Relaxed point defects in Cd3S2Te (P3m1)

Each is one defect in a periodic cell, named by the atoms that it adds and removes. Nearby atoms may have rearranged, and its site needn't be the most stable one. Unless it was free, the lattice is the bulk crystal's, which may come from another functional.

One interstitial Cd atom (Cd73S48Te24, charge +2), relaxed in r2SCAN+rVV10:
145
Lattice="6.4309 11.1387 -10.5443 6.4309 11.1387 10.5443 12.8618 -7.4258 -10.5443" pbc="T T T"
S 19.286 3.712 -18.561
Cd 19.27 6.19 -17.869
Cd 17.142 2.508 -17.797
S 17.139 2.478 -15.264
S 14.996 6.195 -15.288
S 19.248 6.205 -15.314
Cd 12.863 4.948 -14.55
Cd 17.113 4.946 -14.555
Cd 19.27 8.677 -14.561
Cd 14.998 1.227 -14.537
Cd 14.99 8.667 -14.543
Te 19.275 8.673 -11.751
Te 12.854 -2.47 -11.717
Te 15.025 1.25 -11.731
Te 12.856 4.956 -11.742
Te 17.133 4.99 -11.738
Te 10.727 8.672 -11.726
Te 15.001 8.671 -11.734
Te 21.403 12.37 -11.735
Cd 15 -3.705 -10.52
Cd 12.874 0.018 -10.549
Cd 10.727 3.734 -10.516
Cd 14.994 3.724 -10.534
Cd 8.603 7.419 -10.523
Cd 12.867 7.424 -10.533
Cd 17.135 7.457 -10.503
Cd 21.38 7.457 -10.518
Cd 10.719 11.143 -10.516
Cd 15.005 11.142 -10.529
Cd 19.264 11.138 -10.508
Cd 19.036 3.575 -10.398
Cd 23.58 11.434 -10.397
S 10.706 -3.704 -8.025
S 15.005 -3.71 -7.987
S 12.849 0.008 -8.026
S 17.149 0.008 -8.018
S 10.714 3.712 -8.006
S 15.003 3.712 -8.014
S 8.577 7.414 -8.01
S 12.863 7.415 -8.013
S 17.146 7.431 -7.993
S 10.717 11.14 -7.983
S 15.007 11.139 -8.006
S 19.287 11.141 -7.997
S 17.161 14.856 -8.013
S 21.438 14.855 -8.013
S 8.571 0.003 -7.946
S 19.287 3.714 -7.937
S 23.577 11.145 -7.936
Cd 10.718 13.616 -7.364
Cd 10.737 -1.247 -7.256
Cd 14.994 -1.216 -7.325
Cd 8.575 2.497 -7.266
Cd 12.861 2.477 -7.287
Cd 17.118 2.468 -7.254
Cd 6.446 6.184 -7.27
Cd 10.725 6.184 -7.284
Cd 15.003 6.182 -7.284
Cd 19.285 6.211 -7.264
Cd 8.561 9.89 -7.321
Cd 12.874 9.884 -7.321
Cd 17.146 9.904 -7.278
Cd 21.412 9.899 -7.265
Cd 15.027 13.615 -7.323
Cd 19.299 13.62 -7.285
S 14.969 -1.204 -4.77
S 8.564 9.854 -4.769
S 12.871 9.856 -4.767
S 15.05 13.63 -4.769
S 12.896 17.362 -4.766
S 6.421 -1.228 -4.733
S 10.706 -1.23 -4.725
S 4.283 2.478 -4.734
S 8.561 2.481 -4.732
S 12.851 2.483 -4.745
S 17.142 2.485 -4.721
S 6.424 6.176 -4.732
S 10.714 6.172 -4.744
S 15.009 6.181 -4.742
S 19.298 6.194 -4.728
S 17.163 9.894 -4.734
S 21.434 9.897 -4.729
S 10.718 13.615 -4.701
S 19.304 13.616 -4.744
S 17.161 17.339 -4.744
Cd 8.421 12.287 -4.109
Cd 13.017 12.288 -4.104
Cd 10.718 16.27 -4.106
Cd 6.423 1.243 -3.985
Cd 10.707 1.251 -4
Cd 14.991 1.275 -4.009
Cd 4.278 4.947 -3.99
Cd 8.57 4.948 -3.986
Cd 12.865 4.953 -4.005
Cd 17.155 4.965 -3.996
Cd 6.399 8.642 -4.016
Cd 10.72 8.632 -4.031
Cd 15.038 8.644 -4.022
Cd 19.302 8.66 -3.978
Cd 17.184 12.36 -4.027
Cd 15.034 16.105 -4.032
Cd 10.712 13.62 -2.101
Te 2.151 1.249 -1.175
Te 6.426 1.238 -1.175
Te 10.711 1.239 -1.192
Te 4.283 4.943 -1.18
Te 8.57 4.936 -1.177
Te 17.145 4.933 -1.191
Te 12.856 4.951 -1.197
Te 6.459 8.645 -1.196
Te 10.724 8.632 -1.222
Te 14.984 8.646 -1.203
Te 8.431 12.288 -1.18
Te 12.995 12.293 -1.178
Te 17.159 12.408 -1.21
Te 15.024 16.096 -1.222
Te 10.719 16.262 -1.178
Te 12.89 19.797 -1.197
Cd 0.007 0.007 0.002
Cd 6.423 3.708 0.027
Cd 10.725 3.71 0.012
Cd 14.993 3.719 0.012
Cd 4.297 7.42 0.002
Cd 8.596 7.401 0.026
Cd 12.854 7.405 0.032
Cd 17.14 7.411 -0.004
Cd 10.714 11.057 0.023
Cd 12.923 14.888 0.023
Cd 15.255 11.002 0.138
S 8.587 7.43 2.538
S 12.861 7.428 2.54
S 10.715 11.148 2.524
S 12.851 14.85 2.524
S 8.579 14.85 2.528
S 6.429 3.715 2.56
Cd 6.434 6.207 3.226
Cd 10.726 6.184 3.261
Cd 15.006 6.189 3.259
Cd 8.586 9.891 3.277
Cd 12.845 9.888 3.277
Cd 10.715 13.616 3.279
S 8.581 9.915 5.814
Cd 6.432 8.704 6.528
Cd 10.719 8.67 6.556
Cd 8.574 12.388 6.559

Te in place of one Cd atom (Cd71S48Te25, charge +2), relaxed in r2SCAN+rVV10:
144
Lattice="6.4309 11.1387 -10.5443 6.4309 11.1387 10.5443 12.8618 -7.4258 -10.5443" pbc="T T T"
Cd 17.169 2.478 -17.725
Cd 19.3 6.156 -17.732
S 15.021 6.182 -15.286
S 17.132 2.46 -15.2
S 19.302 6.212 -15.205
Cd 12.878 4.955 -14.556
Cd 15.015 8.653 -14.56
Cd 14.975 1.239 -14.518
Cd 17.161 4.947 -14.52
Cd 19.283 8.689 -14.524
Te 12.857 -2.487 -11.786
Te 12.825 4.962 -11.752
Te 10.676 8.698 -11.781
Te 14.986 8.699 -11.756
Te 21.458 12.386 -11.786
Te 14.986 1.217 -11.717
Te 17.132 4.968 -11.713
Te 19.312 8.697 -11.722
Cd 12.814 0.008 -10.554
Cd 14.974 3.717 -10.557
Cd 19.291 3.72 -10.555
Cd 10.654 3.758 -10.571
Cd 12.846 7.446 -10.578
Cd 17.14 7.463 -10.561
Cd 14.949 11.182 -10.573
Cd 19.272 11.182 -10.553
Cd 14.966 -3.649 -10.477
Cd 8.629 7.45 -10.46
Cd 10.725 11.097 -10.465
Cd 23.523 11.154 -10.468
S 12.83 7.449 -8.054
S 10.742 -3.744 -7.988
S 8.585 -0.021 -8.046
S 12.848 -0.014 -8.034
S 10.703 3.721 -8.046
S 14.983 3.723 -8.032
S 19.288 3.718 -8.023
S 8.568 7.445 -7.976
S 17.131 7.449 -8.036
S 10.692 11.142 -7.981
S 14.99 11.156 -8.048
S 19.299 11.16 -8.033
S 21.473 14.847 -7.99
S 17.172 14.859 -8.05
S 6.437 11.123 -7.785
Cd 17.125 2.46 -7.403
Cd 14.972 6.212 -7.367
Cd 19.294 6.223 -7.41
Cd 10.718 -1.249 -7.287
Cd 14.986 -1.242 -7.302
Cd 8.588 2.451 -7.312
Cd 12.841 2.47 -7.337
Cd 6.436 6.173 -7.279
Cd 10.723 6.181 -7.291
Cd 12.868 9.91 -7.295
Cd 17.141 9.929 -7.337
Cd 21.428 9.918 -7.3
Cd 10.73 13.625 -7.281
Cd 15.031 13.624 -7.316
Cd 19.299 13.624 -7.287
Cd 8.566 9.906 -7.179
S 6.439 -1.24 -4.762
S 10.716 -1.237 -4.752
S 15.001 -1.236 -4.759
S 4.303 2.496 -4.789
S 8.568 2.474 -4.768
S 12.852 2.467 -4.785
S 17.13 2.466 -4.833
S 10.726 6.178 -4.75
S 14.985 6.204 -4.812
S 19.292 6.218 -4.839
S 12.875 9.907 -4.754
S 17.15 9.923 -4.785
S 21.432 9.911 -4.756
S 15.004 13.632 -4.772
S 19.291 13.624 -4.751
S 12.856 17.314 -4.785
S 17.159 17.331 -4.762
S 6.43 6.194 -4.74
S 8.609 9.884 -4.652
S 10.714 13.619 -4.741
Cd 17.143 4.958 -4.337
Cd 14.98 1.232 -4.072
Cd 12.86 4.928 -4.054
Cd 15.023 8.682 -4.056
Cd 19.284 8.696 -4.073
Cd 6.439 1.229 -4.047
Cd 10.708 1.234 -4.028
Cd 8.571 4.946 -4.024
Cd 4.281 4.976 -4.036
Cd 10.761 8.642 -3.99
Cd 6.438 8.669 -3.976
Cd 8.577 12.371 -3.975
Cd 12.866 12.39 -4.031
Cd 17.145 12.397 -4.029
Cd 10.701 16.09 -4.035
Cd 15.022 16.098 -4.049
Te 2.226 1.305 -1.395
Te 17.08 5 -1.407
Te 12.86 19.727 -1.363
Te 6.335 1.26 -1.227
Te 10.691 1.26 -1.217
Te 4.284 4.858 -1.215
Te 8.635 4.955 -1.212
Te 12.981 4.971 -1.231
Te 6.405 8.641 -1.166
Te 15.052 8.563 -1.23
Te 10.731 8.663 -1.183
Te 12.898 12.328 -1.218
Te 8.588 12.416 -1.165
Te 17.115 12.406 -1.217
Te 10.804 16.151 -1.214
Te 14.937 16.173 -1.228
Te 19.305 3.741 -0.31
Cd 6.504 3.733 0.001
Cd 10.813 3.739 -0.03
Cd 4.258 7.358 -0.021
Cd 8.573 7.428 0
Cd 12.854 7.438 0.026
Cd 15.039 11.058 -0.025
Cd 10.726 11.151 0
Cd 12.885 14.784 0
Cd 8.629 14.919 -0.023
Cd 15.021 3.651 0.07
Cd 17.208 7.449 0.072
S 6.437 3.701 2.513
S 4.274 7.397 2.506
S 8.575 7.413 2.522
S 12.874 7.422 2.536
S 10.732 11.148 2.522
S 8.597 14.878 2.503
S 12.885 14.854 2.512
S 2.129 3.69 2.553
S 10.732 18.583 2.561
Cd 6.426 6.172 3.209
Cd 10.725 6.182 3.237
Cd 8.585 9.897 3.165
Cd 12.873 9.903 3.238
Cd 10.738 13.632 3.205
Cd 15.007 6.188 3.269
S 8.589 9.897 5.731
Cd 8.576 12.388 6.229
Cd 6.428 8.665 6.26
Cd 10.743 8.656 6.481
